Relaxed structures from a DFT study of interstitial H near the interface of amorphous HfO2 on amorphous InGaZn4O7

They can include metastable forms and reference structures, such as a clean host or a free molecule. Learned potentials proposed many of the starting structures, and made any amorphous part.

A periodic cell (Ga11HHf40In11O157Zn44, net moment 1 μB), relaxed in HSE06:
264
Lattice="11 0 0 0 11 0 0 0 26.5684" pbc="T T T"
O 4.37 8.587 0.098
O 10.938 7.098 0.549
O 2.923 6.452 0.618
In 1.51 2.502 0.789
O 6.749 8.942 0.905
O 9.697 9.484 0.901
Zn 0.139 10.785 1.023
Zn 7.325 7.079 1.101
O 6.148 5.524 1.317
Zn 5.895 1.759 1.39
O 1.286 4.45 1.409
Zn 2.832 8.351 1.399
O 1.835 9.947 1.48
O 5.151 10.946 1.509
In 7.958 10.485 1.563
Zn 4.4 6.024 1.945
O 10.879 1.581 1.986
Zn 3.306 0.041 2.135
Zn 10.158 7.911 2.177
O 7.825 1.405 2.28
O 2.635 1.858 2.424
Zn 5.511 9.126 2.492
O 5.426 3.177 2.593
Ga 9.31 2.339 2.731
O 8.895 4.099 2.667
Zn 6.917 4.343 2.686
O 8.421 7.215 2.775
O 4.195 7.794 2.854
Zn 1.471 5.142 3.159
O 3.45 5.392 3.579
O 7.025 9.926 3.567
Zn 0.992 1.822 3.676
In 3.743 3.188 3.704
O 0.115 6.469 3.654
O 10.249 9.136 3.924
O 3.961 10.573 4.003
In 9.045 5.673 4.104
Zn 5.76 0.192 4.398
O 1.728 3.502 4.396
Zn 8.196 8.636 4.399
O 9.962 1.858 4.474
O 7.095 4.855 4.611
Ga 3.598 7.018 4.585
O 2.174 8.332 4.582
Zn 10.128 10.923 4.694
Ga 0.395 7.916 4.769
O 5.008 2.058 5.035
O 1.263 0.286 5.075
Ga 2.72 10.011 5.158
Zn 6.362 3.344 5.474
O 8.277 7.167 5.657
O 5.033 7.365 5.686
O 10.042 4.93 5.843
Zn 1.046 4.655 5.867
Zn 9.563 3.031 6.068
Zn 6.517 6.132 6.051
O 8.886 10.415 6.09
O 2.373 6.064 6.208
O 5.987 10.823 6.395
Ga 1.187 1.318 6.632
O 0.08 7.912 6.577
O 7.763 2.403 6.727
Zn 4.671 1.305 6.77
Zn 5.306 8.936 6.808
Ga 7.666 0.492 6.925
O 0.468 2.966 6.908
O 5.363 4.495 6.878
O 3.265 9.473 6.878
In 9.46 6.534 7.299
Zn 10.159 9.553 7.321
O 2.853 1.099 7.381
Zn 3.719 5.322 7.436
Zn 2.006 7.665 7.527
O 0.11 0.273 7.705
O 7.634 5.519 7.981
In 6.581 3.666 8.414
O 6.267 8.32 8.412
O 5.235 2.027 8.513
Ga 2.682 10.441 8.474
O 7.697 0.249 8.736
Zn 0.644 3.872 8.689
O 10.667 5.544 8.718
O 9.347 8.39 8.712
O 3.493 6.875 8.753
O 2.604 4.151 8.896
O 1.472 9.079 8.866
Zn 3.327 2.365 9.209
Ga 0.273 0.906 9.432
Zn 5.779 0.515 9.579
In 6.753 6.482 9.591
O 4.217 10.244 9.602
Zn 4.572 8.299 9.654
O 2.074 0.783 9.8
O 10.687 2.576 9.821
In 7.681 9.347 9.815
O 5.363 4.932 10.037
In 10.86 8.919 10.21
Zn 8.291 1.37 10.414
O 7.37 3.129 10.39
In 3.314 5.545 10.401
O 10.138 10.886 10.39
Ga 10.287 5.895 10.452
O 8.449 6.096 10.861
O 6.26 8.03 10.921
H 1.53 2.947 10.957
O 0.503 7.138 11.024
O 6.95 0.023 11.093
O 4.05 2.15 11.069
Zn 5.57 3.382 11.358
In 3.399 0.05 11.519
O 8.978 8.878 11.477
Zn 8.451 4.256 11.62
O 3.769 7.333 11.55
O 10.475 4.552 11.725
Zn 10.807 2.608 11.824
O 1.657 9.922 11.931
Zn 2.043 8.046 12.009
O 2.42 4.788 12.162
Zn 9.427 10.629 12.244
O 9.107 1.628 12.287
Zn 2.696 2.717 12.441
Zn 8.261 7.393 12.488
Ga 5.184 8.054 12.559
O 4.79 9.851 12.57
Zn 0.587 5.553 13.05
Zn 6.443 10.834 12.959
O 0.967 1.811 13.192
O 5.16 4.036 13.177
O 6.5 7.054 13.43
O 3.724 1 13.47
O 8.196 4.12 13.542
Zn 1.062 10.838 13.59
O 1.451 7.268 13.664
O 6.555 1.652 13.795
Zn 3.515 5.03 13.793
O 9.556 6.686 13.818
Ga 8.284 2.291 13.862
O 10.232 10.013 13.891
Zn 6.502 5.107 13.986
Zn 10.73 8.142 14.306
O 7.231 9.616 14.296
O 2.941 3.207 14.414
O 10.982 4.362 14.642
O 4.486 8.306 14.627
Zn 4.066 10.348 14.614
Hf 4.827 2.277 14.691
O 2.107 9.988 15.019
Hf 1.109 2.786 15.099
O 9.302 1.518 15.167
Hf 9.275 5.3 15.31
Hf 2.556 7.827 15.352
Hf 8.805 10.318 15.436
O 3.1 5.889 15.462
Hf 6.556 7.895 15.509
O 7.276 5.932 15.605
O 4.802 0.745 16.028
O 5.12 3.849 16.005
O 0.641 7.838 16.077
O 8.501 8.343 16.125
O 8.22 3.775 16.193
O 0.78 1.258 16.263
O 7.608 0.433 16.625
O 10.338 9.955 16.659
O 1.934 3.506 16.829
O 5.352 6.566 16.992
O 5.882 9.123 16.983
Hf 1.358 10.361 17.012
O 9.79 6.008 17.091
O 2.936 8.794 17.129
Hf 8.807 2.097 17.209
Hf 3.455 4.8 17.176
Hf 6.635 4.71 17.36
Hf 10.204 7.976 17.501
Hf 5.866 0.096 17.686
O 10.27 3.492 18.028
Hf 4.495 7.958 18.161
O 2.116 0.652 18.302
O 7.274 2.834 18.288
O 10.122 0.984 18.363
Hf 0.971 2.266 18.377
O 3.014 6.316 18.438
O 4.929 4.284 18.499
O 0.553 9.235 18.628
O 7.691 5.821 18.72
O 8.835 8.642 18.943
O 4.719 9.904 18.954
O 7.414 0.24 19.092
O 5.107 1.513 19.216
O 2.31 3.821 19.225
Hf 9.581 5.104 19.157
O 0.195 6.679 19.207
Hf 9.272 10.617 19.617
O 5.615 7.435 19.829
Hf 4.17 3.245 20.074
Hf 1.782 5.645 20.131
Hf 7.178 2.004 20.33
Hf 7.661 7.667 20.277
O 0.607 2.001 20.442
O 8.645 3.614 20.357
Hf 1.102 8.844 20.476
Hf 4.362 10.993 20.562
O 10.911 4.658 20.749
O 2.415 10.33 20.7
O 2.648 7.529 20.795
O 8.932 1.127 20.888
O 8.938 6.361 20.936
O 10.828 10.344 21.033
O 5.88 3.441 21.099
O 3.347 1.7 21.165
O 3.511 4.931 21.25
O 8.313 9.5 21.297
O 6.131 0.534 21.467
Hf 10.024 2.736 21.519
Hf 4.684 7.357 21.685
Hf 1.57 0.826 21.831
O 4.742 9.421 21.849
O 10.938 7.901 22.027
O 6.714 7.94 22.153
O 1.357 5.824 22.352
Hf 10.158 5.872 22.48
O 7.776 2.52 22.685
O 5.719 5.875 22.664
Hf 6.615 9.999 22.679
O 1.627 3.062 22.847
Hf 9.925 9.843 22.88
O 10.813 1.118 22.951
Hf 6.481 4.049 22.987
O 1.427 9.659 23.005
Hf 2.834 4.508 23.147
O 10.249 3.904 23.191
O 3.591 7.362 23.387
Hf 1.548 7.628 23.424
O 8.247 5.463 23.459
O 4.566 3.431 23.61
O 8.284 10.856 23.559
O 2.449 0.864 23.73
O 8.858 8.232 23.774
Hf 7.097 7.068 24.102
O 5.7 0.586 24.253
Hf 0.425 2.45 24.494
O 10.953 6.712 24.48
O 6.085 8.894 24.484
Hf 7.713 1.476 24.622
Hf 4.046 1.815 24.84
O 2.434 5.666 24.796
O 10.709 9.724 24.821
Zn 9.069 4.131 24.897
O 7.12 3.544 24.981
Hf 1.8 10.392 24.971
O 9.484 2.087 25.136
O 5.589 6.106 25.261
O 2.099 8.382 25.256
Hf 3.891 7.132 25.448
O 2.334 2.925 25.455
Hf 9.842 8.088 25.648
O 10.929 4.118 25.706
O 3.627 10.995 25.784
O 8.18 6.997 25.91
O 0.819 0.891 26.022
Hf 5.537 10.158 26.055
O 7.244 0.38 26.315
Zn 5.857 4.374 26.271
O 5.011 2.598 26.392
Hf 1.062 5.639 26.355

A periodic cell (Ga22HHf80In22O314Zn88, charge +1), relaxed in HSE06:
527
Lattice="11 11 0 -11 11 0 0 0 26.5684" pbc="T T T"
O -6.606 8.616 0.121
O 4.391 8.618 0.124
O -0.05 7.112 0.539
O -0.05 18.11 0.545
O 2.952 6.482 0.647
O 2.952 17.481 0.646
In 1.481 2.508 0.85
In 1.483 13.505 0.85
O -4.216 8.968 0.9
O 6.784 8.965 0.899
O -1.276 9.496 0.871
O -1.277 20.494 0.875
Zn -3.652 7.101 1.097
Zn 0.173 10.782 1.052
Zn -3.652 18.097 1.102
Zn 0.171 21.782 1.052
O -4.824 5.545 1.309
O -4.826 16.541 1.314
Zn -8.136 8.374 1.416
Zn 2.863 8.373 1.422
Zn -5.085 12.788 1.406
Zn 5.915 12.787 1.407
O 1.301 4.47 1.464
O -9.133 9.966 1.519
O 1.866 9.965 1.524
O -5.834 10.977 1.506
O 5.167 10.976 1.509
O 1.299 15.469 1.459
In -3.004 10.508 1.554
In 7.993 10.506 1.557
Zn 4.428 17.031 1.95
O -0.117 1.577 2.021
Zn 4.425 6.03 1.953
O -0.117 12.579 2.022
Zn -0.815 7.92 2.172
Zn -7.669 11.07 2.169
Zn 3.332 11.066 2.172
Zn -0.821 18.918 2.177
O -3.165 12.424 2.286
O 7.834 12.422 2.288
Zn -5.45 9.163 2.482
Zn 5.55 9.156 2.482
O -8.361 12.873 2.475
O 2.641 12.871 2.474
O -5.58 14.215 2.589
O 5.423 14.221 2.584
O -2.085 4.112 2.676
Zn -4.064 4.367 2.685
O -2.092 15.113 2.689
Zn -4.072 15.364 2.696
Ga -1.682 2.351 2.759
O -2.553 7.232 2.773
Ga -1.681 13.353 2.761
O -2.557 18.231 2.783
O -6.749 7.82 2.854
O 4.249 7.816 2.855
Zn 1.495 5.173 3.208
Zn 1.499 16.175 3.199
O 3.475 5.432 3.615
O 7.067 9.946 3.564
O -3.936 9.953 3.566
O 3.478 16.433 3.609
Zn 1.002 1.852 3.721
O 0.134 6.505 3.656
Zn 1.005 12.848 3.722
In -7.244 14.216 3.729
In 3.759 14.214 3.723
O 0.132 17.497 3.664
O -0.725 9.167 3.917
O -0.726 20.162 3.921
O -6.992 10.585 4.02
O 4.005 10.579 4.02
In -1.928 5.69 4.111
In -1.938 16.691 4.122
O 1.751 3.534 4.437
Zn -2.775 8.642 4.381
Zn 8.224 8.643 4.399
Zn -5.194 11.233 4.392
Zn 5.806 11.22 4.389
O 1.753 14.534 4.43
O -1.021 1.875 4.498
O -1.02 12.877 4.5
O -3.881 4.874 4.608
Ga 3.665 7.077 4.564
O 2.211 8.344 4.603
O -3.894 15.88 4.618
Ga 3.664 18.081 4.556
O 2.21 19.351 4.599
Zn -0.852 10.938 4.719
Zn 10.15 10.936 4.721
Ga 0.42 7.949 4.769
Ga 0.42 18.945 4.771
O -5.968 13.087 5.048
O 5.036 13.076 5.034
O -9.704 11.308 5.102
O 1.297 11.302 5.106
Ga -8.247 10.037 5.171
Ga 2.757 10.029 5.177
Zn -4.62 14.376 5.5
Zn 6.39 14.362 5.474
O -2.699 7.188 5.658
O -5.93 7.394 5.697
O 5.07 7.404 5.694
O -2.708 18.183 5.676
Zn 1.069 4.676 5.922
O -0.934 4.955 5.853
Zn 1.053 15.679 5.899
O -0.944 15.954 5.863
Zn -1.41 3.059 6.091
Zn -4.446 6.147 6.057
O -2.066 10.447 6.137
O 8.934 10.436 6.135
Zn -1.415 14.055 6.094
Zn -4.462 17.156 6.065
O 2.377 6.07 6.318
O 2.366 17.079 6.283
O -4.962 10.863 6.387
O 6.041 10.853 6.381
O 0.095 7.935 6.571
O 0.094 18.929 6.573
Ga 1.21 1.345 6.656
Zn -5.61 8.995 6.74
Ga 1.215 12.339 6.659
O -3.212 13.436 6.748
O 7.794 13.428 6.741
Zn 5.388 8.989 6.765
Zn -6.308 12.314 6.776
Zn 4.699 12.306 6.766
O 0.479 2.982 6.933
O -7.678 9.518 6.883
O 3.33 9.514 6.887
O 0.484 13.981 6.923
O -5.596 15.546 6.908
O 5.408 15.523 6.875
Ga -3.292 11.527 6.953
Ga 7.706 11.516 6.954
In -1.505 6.565 7.307
In -1.513 17.561 7.324
Zn -0.787 9.571 7.36
O -8.125 12.141 7.423
O 2.882 12.133 7.419
Zn 3.737 16.289 7.402
Zn -0.797 20.56 7.369
Zn 3.733 5.303 7.5
Zn 2.005 18.657 7.534
Zn 2 7.633 7.568
O 0.176 0.266 7.733
O 0.163 11.286 7.742
O -3.325 5.531 7.983
O -3.308 16.519 8.042
O 6.376 8.335 8.371
O -4.606 8.373 8.363
In -4.384 14.67 8.431
In 6.633 14.659 8.405
Ga 2.695 10.45 8.469
Ga -8.327 10.461 8.468
O -5.731 13.043 8.506
O 5.287 13.029 8.489
Zn 0.668 3.892 8.726
O -0.298 5.578 8.734
Zn 0.702 14.889 8.696
O -0.283 16.562 8.737
O -1.575 8.401 8.75
O 1.501 9.073 8.849
O -3.279 11.283 8.764
O 7.724 11.264 8.761
O 3.566 17.922 8.797
O -1.575 19.382 8.762
O 2.634 4.144 8.92
O 3.527 6.885 8.871
O 2.676 15.148 8.857
O 1.506 20.064 8.852
Zn 3.37 13.349 9.208
Zn -7.656 13.354 9.22
Zn -6.327 8.395 9.436
Ga 0.271 0.923 9.456
Zn 4.673 8.335 9.476
Ga 0.289 11.926 9.467
In -4.206 6.475 9.592
O 4.229 10.231 9.596
O -6.792 10.269 9.59
Zn -5.256 11.552 9.623
Zn 5.755 11.561 9.649
In -4.209 17.453 9.643
O -0.29 2.59 9.816
In 7.731 9.348 9.797
In -3.262 9.364 9.778
O 2.089 11.762 9.848
O -0.232 13.611 9.839
O -8.933 11.765 9.852
O 5.435 15.884 10.015
O -5.607 15.9 10.057
In -0.039 8.946 10.283
In 3.456 16.537 10.338
In -0.025 19.951 10.297
O -0.849 10.883 10.409
O 10.14 10.873 10.397
Zn 8.289 12.355 10.426
O -3.599 14.125 10.415
O 7.407 14.121 10.393
In 3.34 5.505 10.465
Ga -0.707 5.927 10.463
Zn -2.759 12.343 10.451
Ga -0.678 16.926 10.46
O -2.55 6.126 10.883
O -5.004 7.919 10.854
O 6.108 7.976 10.88
O -2.503 17.081 10.929
O 4.166 13.02 11.02
O 0.515 7.139 11.083
O -4.106 10.966 11.094
O 6.94 10.978 11.103
O -6.901 13.084 11.052
O 0.539 18.134 11.079
Zn 5.62 14.323 11.358
Zn -5.413 14.35 11.378
O -2.087 8.869 11.477
In 3.359 10.914 11.513
In -7.669 10.962 11.533
O -2.045 19.855 11.489
Zn -2.558 4.274 11.633
Zn -2.534 15.246 11.641
O -0.562 4.559 11.712
H 1.418 15.484 11.66
O -0.378 15.579 11.75
Zn -0.232 2.627 11.775
Zn -0.265 13.574 11.789
O 2.381 15.425 11.82
O -9.391 9.771 11.935
O 1.608 9.797 11.938
O 3.725 6.933 12.05
O 2.324 4.607 12.087
O 3.681 17.765 12.139
Zn 2.056 7.941 12.173
Zn -1.585 10.604 12.243
Zn 9.408 10.619 12.238
Zn 2.047 18.914 12.193
O -1.934 12.597 12.305
O 9.084 12.605 12.302
Zn 2.818 13.505 12.414
Zn -8.247 13.666 12.388
Zn -2.704 7.39 12.551
Ga -5.864 7.893 12.57
Ga 5.18 7.944 12.585
O -6.314 9.679 12.562
O 4.74 9.735 12.599
Zn -2.7 18.412 12.567
Zn -4.662 10.759 12.941
Zn 6.386 10.796 12.949
O 1.03 1.822 12.961
O 1.022 12.832 12.972
Zn 0.557 5.45 13.083
O 5.12 15.028 13.131
O -5.844 15.01 13.187
Zn 0.168 16.652 13.307
O -4.468 7.021 13.423
O 6.561 7.031 13.439
O -7.26 11.899 13.456
O 3.714 11.928 13.455
O -2.796 15.098 13.548
O -2.832 4.106 13.553
Zn 3.477 16.131 13.612
Zn 3.483 5.08 13.652
Zn -9.955 10.859 13.691
Zn 1.049 10.853 13.696
O 1.393 7.118 13.786
O -4.466 12.607 13.788
O 6.528 12.64 13.787
O 1.356 18.126 13.807
O -1.458 6.665 13.888
O -0.803 9.969 13.877
Ga -2.745 13.27 13.886
Ga 8.268 13.28 13.868
O -0.813 20.994 13.881
Zn -4.522 5.079 13.972
Zn -4.492 16.087 13.968
O -1.455 17.672 13.951
Zn -0.256 8.119 14.342
O -3.845 9.584 14.281
O 7.171 9.599 14.292
O 2.929 14.241 14.324
O 2.948 3.171 14.391
Zn -0.264 19.196 14.428
O -0.087 4.261 14.63
Zn -6.952 10.235 14.61
Zn 4.076 10.254 14.624
O -6.508 8.191 14.728
O 4.514 8.196 14.725
Hf -6.202 13.22 14.691
Hf 4.797 13.249 14.682
O -0.139 15.259 14.724
O -8.851 9.698 14.903
O 2.184 9.72 14.899
Hf 1.121 2.683 14.976
Hf 1.121 13.702 14.976
O -1.708 12.523 15.201
O 9.295 12.53 15.191
Hf -1.731 5.264 15.353
O 3.085 5.747 15.449
Hf 2.57 7.709 15.437
Hf -2.269 10.322 15.375
Hf 8.731 10.336 15.391
O 3.072 16.746 15.436
Hf -4.504 7.847 15.528
Hf -1.777 16.25 15.474
Hf 2.563 18.704 15.466
O -3.746 5.897 15.612
Hf 6.495 7.851 15.552
O -10.021 11.851 15.59
O 0.984 11.867 15.581
O -3.76 16.886 15.633
O -6.254 11.679 16.028
O 4.762 11.703 16.01
O 5.08 14.776 16.02
O -2.54 8.35 16.114
O -5.936 14.751 16.057
O -2.529 19.341 16.121
O -2.82 3.765 16.227
O 0.639 7.944 16.164
O -2.855 14.736 16.244
O 0.638 18.887 16.204
O -3.492 11.454 16.534
O -0.755 10 16.613
O 7.526 11.468 16.555
O -0.733 20.973 16.597
O 1.793 3.314 16.797
O 1.837 14.304 16.784
Hf -9.688 10.293 16.888
Hf 1.3 10.284 16.866
O -5.636 6.568 17.012
O 5.37 6.586 17.023
O -5.142 9.099 17.009
O 5.86 9.117 17.011
Hf 3.347 4.62 17.136
O -1.189 6.033 17.131
Hf 3.371 15.638 17.132
O -8.105 8.788 17.207
O 2.892 8.778 17.196
Hf 8.715 13.08 17.233
O -1.215 17.035 17.212
Hf -2.304 13.038 17.254
Hf -4.413 4.721 17.375
Hf -4.452 15.7 17.402
Hf -0.912 8.042 17.469
Hf -0.904 19.053 17.509
Hf -5.171 11.069 17.669
Hf 5.836 11.084 17.675
O -0.777 3.512 18.062
O -9.062 11.724 18.078
O 1.922 11.712 18.071
O -0.782 14.505 18.052
Hf -6.527 7.927 18.198
Hf 4.459 7.933 18.2
O -0.861 1.027 18.283
O 2.959 6.23 18.312
O -0.856 12.029 18.296
O 7.226 13.868 18.33
O 2.965 17.242 18.305
O -3.778 13.872 18.352
Hf 0.883 2.314 18.517
Hf 0.889 13.315 18.508
O -6.15 15.264 18.509
O 4.872 15.26 18.489
O 0.312 9.403 18.646
O -3.333 5.806 18.734
O 0.302 20.433 18.659
O -3.369 16.786 18.76
O -2.265 8.671 18.915
O -2.275 19.679 18.925
O -6.263 9.874 18.978
O 4.725 9.887 18.968
O -3.495 11.319 18.985
O 7.482 11.298 19.012
O 2.301 3.804 19.194
Hf -1.465 5.1 19.193
O -5.926 12.48 19.214
O 5.075 12.49 19.207
O 2.306 14.816 19.183
Hf -1.506 16.067 19.215
O 0.295 6.87 19.336
O 0.329 17.923 19.358
Hf -1.644 10.602 19.574
Hf 9.349 10.614 19.581
O -5.369 7.423 19.838
O 5.625 7.439 19.841
Hf 1.835 5.679 20.081
Hf -6.838 14.22 20.099
Hf 4.167 14.23 20.085
Hf 1.837 16.69 20.079
Hf -3.347 7.696 20.302
Hf 7.645 7.701 20.311
Hf -3.814 12.975 20.336
Hf 7.189 12.987 20.323
O -2.365 3.633 20.379
Hf 1.058 8.765 20.37
O -2.373 14.618 20.396
Hf 1.055 19.764 20.38
O 0.614 1.997 20.517
O 0.62 13.002 20.511
O 2.751 7.569 20.611
O -8.617 10.312 20.56
O 2.385 10.308 20.56
Hf -6.663 10.965 20.56
Hf 4.342 10.972 20.557
O 2.757 18.572 20.621
O -0.068 4.674 20.725
O -0.071 15.683 20.713
O 8.97 12.126 20.847
O -2.026 6.402 20.921
O -2.028 12.115 20.851
O -2.025 17.404 20.916
O -0.131 10.339 21.053
O -5.126 14.408 21.108
O 5.876 14.414 21.102
O -0.138 21.339 21.063
O 3.543 4.976 21.186
O -7.686 12.66 21.185
O 3.313 12.667 21.171
O 3.547 15.983 21.18
O -2.657 9.512 21.28
O 8.338 9.516 21.291
O -4.853 11.504 21.425
O 6.143 11.518 21.43
Hf -1.002 2.737 21.573
Hf -0.994 13.721 21.576
Hf -6.32 7.392 21.674
Hf 4.678 7.394 21.676
Hf -9.437 11.708 21.838
Hf 1.57 11.708 21.833
O -6.303 9.445 21.903
O 4.698 9.449 21.898
O -0.057 7.988 22.062
O -0.061 18.988 22.073
O -4.3 7.989 22.162
O 6.697 7.99 22.167
O 1.391 5.946 22.307
O 1.389 16.945 22.304
Hf -0.787 5.893 22.456
Hf -0.787 16.893 22.455
O -5.273 5.886 22.639
O 5.725 5.887 22.637
Hf -4.423 10.039 22.727
Hf 6.576 10.046 22.726
O -3.177 13.523 22.662
O 7.833 13.532 22.66
Hf -1.13 9.858 22.845
O -0.169 1.16 22.944
O -0.164 12.162 22.938
Hf -1.132 20.861 22.853
O 1.724 3.267 22.978
O -9.371 9.722 23
O 1.628 9.725 22.998
O 1.725 14.27 22.977
Hf -4.474 15.073 22.965
Hf 6.529 15.072 22.962
Hf 2.944 4.69 23.141
Hf 2.948 15.692 23.137
O -0.713 3.947 23.192
O -0.715 14.945 23.185
O -2.738 5.493 23.42
O 3.546 7.273 23.357
O -2.738 16.495 23.417
O 3.548 18.267 23.356
Hf 1.519 7.713 23.462
Hf 1.52 18.71 23.465
O -2.728 10.883 23.556
O 8.27 10.887 23.56
O -6.39 14.489 23.63
O 4.61 14.488 23.627
O -2.178 8.273 23.785
O -8.648 11.997 23.776
O 2.356 11.998 23.771
O -2.181 19.276 23.794
Hf -3.898 7.074 24.094
Hf -3.899 18.077 24.099
O -5.278 11.588 24.226
O 5.722 11.591 24.228
Hf 0.533 2.469 24.492
O -0.053 6.722 24.467
O -4.957 8.887 24.499
O 6.041 8.889 24.5
Hf 0.536 13.472 24.491
O -0.052 17.719 24.472
Hf -3.253 12.51 24.641
Hf 7.747 12.512 24.646
O -0.219 9.66 24.725
O -0.218 20.659 24.732
Hf -6.949 12.887 24.848
Hf 4.053 12.888 24.848
Zn -1.869 4.143 24.886
O 2.449 5.683 24.861
Zn -1.869 15.142 24.883
O 2.45 16.68 24.859
Hf -9.163 10.435 24.988
Hf 1.838 10.437 24.984
O -3.824 14.582 24.954
O 7.174 14.582 24.953
O -1.468 2.103 25.099
O -1.466 13.102 25.091
O -5.411 6.12 25.249
O 5.587 6.121 25.251
O 2.146 8.42 25.273
O 2.148 19.417 25.275
Hf -7.099 7.164 25.462
Hf 3.899 7.167 25.463
O 2.392 2.902 25.597
Hf -1.154 8.094 25.636
O 2.392 13.9 25.597
Hf -1.154 19.092 25.641
O -0.02 4.108 25.731
O -7.341 11.026 25.747
O 3.659 11.027 25.746
O -0.021 15.108 25.727
O -2.809 6.99 25.899
O -2.809 17.985 25.904
O 0.816 0.877 26.046
O 0.816 11.877 26.043
Hf -5.446 10.185 26.056
Hf 5.554 10.185 26.058
O -3.723 11.392 26.307
O 7.276 11.393 26.309
Zn -5.096 15.403 26.253
Zn 5.903 15.403 26.252
Hf 1.088 5.634 26.402
O -5.889 13.601 26.363
O 5.11 13.601 26.364
Hf 1.087 16.635 26.398
